Relaxed structures: R-3m YOF(0001) on C2/c BiO2(111)

4 cells of YOF(0001) on 1 of BiO2(111), with [10-10] along [1-10]; the film is strained by +3.7% and −1.4% in the plane and −0.8% along its normal. The learned potential PET-MAD placed the film on the substrate, for up to three pairs of terminations. DFT then relaxed up to 6 Å on each side of the interface, with the rest of the substrate held and the rest of the film rigid, and the same atoms of each slab alone.

The interface (24 Bi, 24 F, 72 O and 24 Y atoms), relaxed in r2SCAN+rVV10:
144
Lattice="6.6965 0 0 -0.3622 7.5821 0 0 0 51.2" pbc="T T F"
O 0.992 4.728 6.833
O 4.366 3.745 7.026
O 0.344 1.889 7.276
O 4.569 0.092 7.619
Bi 6.229 3.757 7.906
O 1.498 7.317 7.857
Bi 3.258 1.812 8.025
Bi 2.557 5.417 8.116
Bi 6.547 0.064 8.174
O 5.787 5.639 8.888
O 5.105 2.527 9.21
O 1.482 3.647 9.258
O 0.042 0.521 10.169
O 3.192 1.213 10.172
O 1.999 5.986 10.497
Bi 5 2.181 11.326
O 3.674 3.929 11.274
Bi 1.809 0.25 11.38
Bi 1.601 4.028 11.353
O 6.225 4.139 11.389
Bi 4.911 5.876 11.397
O 1.175 2.095 12.155
O 0.023 6.814 12.493
O 3.507 0.025 12.641
O 1.732 4.617 13.384
O 4.854 5.412 13.532
O 4.064 2.547 13.87
O 5.693 0.49 14.627
Bi -0.032 6.344 14.624
Bi 3.616 0.61 14.67
O 1.538 0.73 14.713
Bi 0.204 2.458 14.716
Bi 3.435 4.401 14.67
O 2.805 6.254 15.471
O 2.015 3.39 15.808
O 5.137 4.184 15.956
O 3.725 1.194 16.699
O 0.15 1.988 16.847
O 5.694 6.706 17.185
Bi 1.96 2.92 17.939
O 0.627 4.648 17.942
Bi 5.427 0.977 17.985
Bi 5.246 4.768 17.985
O 3.168 4.888 18.028
Bi 1.834 6.616 18.031
O 4.797 2.83 18.786
O 3.645 7.548 19.123
O 0.432 0.76 19.271
O 5.354 5.352 20.015
O 1.78 6.146 20.162
O 0.99 3.282 20.5
O 2.63 1.218 21.254
Bi 0.56 1.346 21.304
Bi 3.839 3.207 21.316
Bi 0.354 5.131 21.29
Bi 3.584 7.083 21.254
O 5.18 1.471 21.396
O -0.223 6.986 22.117
O 5.598 4.203 22.429
O 2.079 4.906 22.548
O 0.709 1.772 23.369
O 3.678 2.844 23.423
O 2.75 7.324 23.868
Bi 5.577 3.543 24.583
Bi 2.243 5.372 24.583
Bi 5.759 7.428 24.568
Bi 2.52 1.647 24.696
O 0.187 5.588 24.726
O 4.246 5.241 25.093
O 1.734 3.495 25.446
O 1.112 0.537 25.713
O 4.37 1.699 25.66
F 2.169 5.75 26.829
F 5.419 7.288 26.871
F 5.715 3.736 27.033
F 2.401 1.834 27.38
Y 4.588 1.831 28.027
Y 1.195 3.69 28.031
Y 1.002 7.526 28.049
Y 4.486 5.607 28.087
O 0.078 1.767 28.577
O 3.418 3.78 28.582
O 0.015 5.589 28.602
O 3.26 7.429 28.6
O 4.6 1.863 30.306
O 1.204 3.716 30.273
O 4.494 5.639 30.322
O 1.022 7.553 30.309
Y 0.145 1.821 30.837
Y 3.422 3.724 30.846
Y 0.008 5.612 30.846
Y 3.245 7.516 30.844
F 2.392 1.849 31.889
F 5.674 3.73 31.877
F 2.221 5.622 31.866
F 5.477 7.536 31.878
F 3.631 0 33.231
F 0.192 1.895 33.231
F 3.45 3.791 33.231
F 0.011 5.686 33.231
Y 2.423 1.894 34.266
Y 5.681 3.79 34.266
Y 2.242 5.685 34.266
Y 5.5 7.581 34.266
O 4.645 1.869 34.808
O 1.206 3.765 34.808
O 4.464 5.661 34.808
O 1.025 7.556 34.808
O 5.864 0.004 36.525
O 2.426 1.899 36.525
O 5.683 3.795 36.525
O 2.245 5.69 36.525
Y 4.65 1.876 37.068
Y 1.211 3.771 37.068
Y 4.468 5.667 37.068
Y 1.03 7.562 37.068
F 0.183 1.874 38.102
F 3.441 3.769 38.102
F 0.002 5.665 38.102
F 3.26 7.561 38.102
F 1.399 0 39.456
F 4.657 1.895 39.456
F 1.218 3.791 39.456
F 4.475 5.686 39.456
Y 3.632 0.021 40.504
Y 0.193 1.917 40.504
Y 3.451 3.812 40.504
Y 0.012 5.708 40.504
O 2.417 1.889 41.054
O 5.675 3.784 41.054
O 2.236 5.68 41.054
O 5.494 7.575 41.054
O 3.646 0.048 42.736
O 0.208 1.944 42.736
O 3.465 3.839 42.736
O 0.027 5.735 42.736
Y 5.867 0.017 43.293
Y 2.429 1.912 43.293
Y 5.686 3.808 43.293
Y 2.248 5.704 43.293
F 1.413 0.061 44.339
F 4.671 1.957 44.339
F 1.232 3.852 44.339
F 4.49 5.748 44.339

The strained slab of R-3m YOF(0001) alone (24 F, 24 O and 24 Y atoms), relaxed in r2SCAN+rVV10:
72
Lattice="6.6965 0 0 -0.3622 7.5821 0 0 0 30.72" pbc="T T F"
F 2.402 1.758 6.703
F 5.66 3.654 6.703
F 2.221 5.549 6.703
F 5.479 7.445 6.703
Y 4.643 1.802 7.749
Y 1.205 3.697 7.749
Y 4.462 5.593 7.749
Y 1.024 7.488 7.749
O 0.169 1.77 8.299
O 3.427 3.666 8.299
O -0.012 5.561 8.299
O 3.245 7.457 8.299
O 4.654 1.827 9.982
O 1.215 3.723 9.982
O 4.473 5.619 9.982
O 1.034 7.514 9.982
Y 0.181 1.802 10.531
Y 3.438 3.698 10.531
Y 0 5.593 10.531
Y 3.257 7.489 10.531
F 2.416 1.819 11.568
F 5.674 3.715 11.568
F 2.235 5.61 11.568
F 5.493 7.506 11.568
F 0.206 1.876 12.931
F 3.464 3.772 12.931
F 0.025 5.667 12.931
F 3.283 7.563 12.931
Y 2.437 1.875 13.966
Y 5.695 3.771 13.966
Y 2.256 5.666 13.966
Y 5.514 7.562 13.966
O 4.659 1.85 14.508
O 1.22 3.746 14.508
O 4.478 5.642 14.508
O 1.039 7.537 14.508
O 2.439 1.88 16.225
O 5.697 3.776 16.225
O 2.258 5.671 16.225
O 5.516 7.567 16.225
Y 4.663 1.857 16.768
Y 1.225 3.752 16.768
Y 4.482 5.648 16.768
Y 1.044 7.543 16.768
F 0.197 1.855 17.802
F 3.455 3.75 17.802
F 0.016 5.646 17.802
F 3.274 7.542 17.802
F 4.67 1.876 19.156
F 1.232 3.772 19.156
F 4.489 5.667 19.156
F 1.05 7.563 19.156
Y 3.646 0.002 20.204
Y 0.207 1.898 20.204
Y 3.465 3.793 20.204
Y 0.026 5.689 20.204
O 2.431 1.87 20.754
O 5.689 3.765 20.754
O 2.25 5.661 20.754
O 5.508 7.556 20.754
O 3.66 0.029 22.436
O 0.221 1.925 22.436
O 3.479 3.82 22.436
O 0.04 5.716 22.436
Y 2.442 1.893 22.993
Y 5.7 3.789 22.993
Y 2.261 5.684 22.993
Y 5.519 7.58 22.993
F 1.427 0.042 24.039
F 4.685 1.938 24.039
F 1.246 3.833 24.039
F 4.504 5.729 24.039
